Relaxed point defects in MgSnCu2Se4 (I-42m)

Each is one defect in a periodic cell, named by the atoms that it adds and removes. Nearby atoms may have rearranged, and its site needn't be the most stable one. Unless it was free, the lattice is the bulk crystal's, which may come from another functional.

Sn in place of one Mg atom (Cu24Mg11Se48Sn13, charge +2), relaxed in r2SCAN+rVV10:
96
Lattice="-8.66 -8.66 -5.6858 8.66 -8.66 -5.6858 5.7733 -5.7733 11.3715" pbc="T T T"
Se 1.47 -15.858 -9.766
Cu 0.001 -14.434 -8.495
Se 1.467 -12.989 -7.254
Se 1.443 -18.76 -7.235
Sn 5.725 -11.595 -5.75
Mg -2.886 -14.432 -5.672
Mg 2.885 -14.436 -5.67
Sn -0.009 -11.555 -5.691
Mg -2.858 -8.661 -5.685
Mg 2.854 -8.663 -5.686
Se 4.315 -18.763 -4.118
Se 1.445 -15.876 -4.113
Se -1.443 -12.993 -4.118
Se 4.342 -12.984 -4.101
Se -4.32 -10.088 -4.109
Se 1.439 -10.12 -4.127
Se 7.186 -10.124 -4.078
Se -1.433 -7.218 -4.118
Se 4.321 -7.236 -4.11
Cu 0.005 -8.671 -2.852
Cu -2.878 -5.78 -2.855
Cu 2.885 -17.315 -2.841
Cu 0.004 -14.433 -2.846
Cu 5.771 -14.446 -2.838
Cu 2.876 -11.557 -2.847
Cu -2.876 -11.547 -2.839
Cu 8.667 -11.547 -2.817
Cu -5.763 -8.669 -2.811
Cu 5.758 -8.652 -2.804
Cu 2.879 -5.79 -2.835
Se 4.32 -15.874 -1.559
Se 1.439 -12.993 -1.569
Se 7.208 -12.991 -1.565
Se -1.437 -10.105 -1.572
Se 4.326 -10.123 -1.565
Se -4.328 -7.202 -1.56
Se 1.437 -7.227 -1.569
Se -1.425 -4.337 -1.58
Se 4.323 -4.33 -1.576
Se 7.218 -7.218 -1.549
Mg -0.004 -17.314 -0.017
Mg 5.775 -17.295 -0.003
Sn 2.881 -14.423 0.004
Sn 8.673 -14.435 -0.009
Mg 0.013 -11.539 -0.008
Mg 5.772 -11.549 0.012
Sn -2.885 -8.677 -0.007
Sn 2.893 -8.653 -0.001
Sn 8.659 -8.659 0.022
Mg -0.001 -5.801 -0.001
Sn -0.001 -0.004 0
Sn 2.932 -2.935 0.061
Se -1.448 -12.996 1.544
Se 4.353 -18.763 1.577
Se 1.449 -15.901 1.563
Se 7.22 -15.863 1.558
Se 4.333 -12.998 1.57
Se 10.1 -12.978 1.566
Se 1.452 -10.102 1.557
Se 7.216 -10.105 1.573
Se -1.461 -7.221 1.557
Se 4.33 -7.215 1.565
Se 1.424 -4.338 1.576
Cu 8.657 -17.312 2.821
Cu 0.01 -14.43 2.808
Cu 5.779 -14.435 2.842
Cu 11.536 -14.444 2.812
Cu 8.647 -11.554 2.844
Cu -2.885 -11.545 2.808
Cu 2.892 -11.549 2.83
Cu -0.006 -8.661 2.818
Cu 5.768 -8.665 2.838
Cu 2.881 -5.788 2.847
Cu 2.904 -17.326 2.852
Se 4.336 -15.875 4.115
Se 10.09 -15.861 4.105
Se 1.455 -13.01 4.104
Se 7.209 -12.985 4.128
Se 12.962 -12.97 4.078
Se -1.462 -10.096 4.101
Se 4.321 -10.102 4.115
Se 10.107 -10.114 4.097
Se 1.436 -7.231 4.113
Se 7.218 -7.22 4.103
Se 4.326 -4.331 4.109
Sn 0.047 -11.503 5.614
Sn 5.763 -11.536 5.683
Sn 11.495 -11.499 5.745
Mg 2.891 -8.66 5.677
Sn 5.777 -5.776 5.655
Mg 2.896 -2.897 5.684
Se 7.236 -10.105 7.246
Se 4.337 -7.21 7.235
Se 1.438 -10.114 7.254
Cu 5.771 -8.667 8.494
Se 7.24 -7.24 9.76
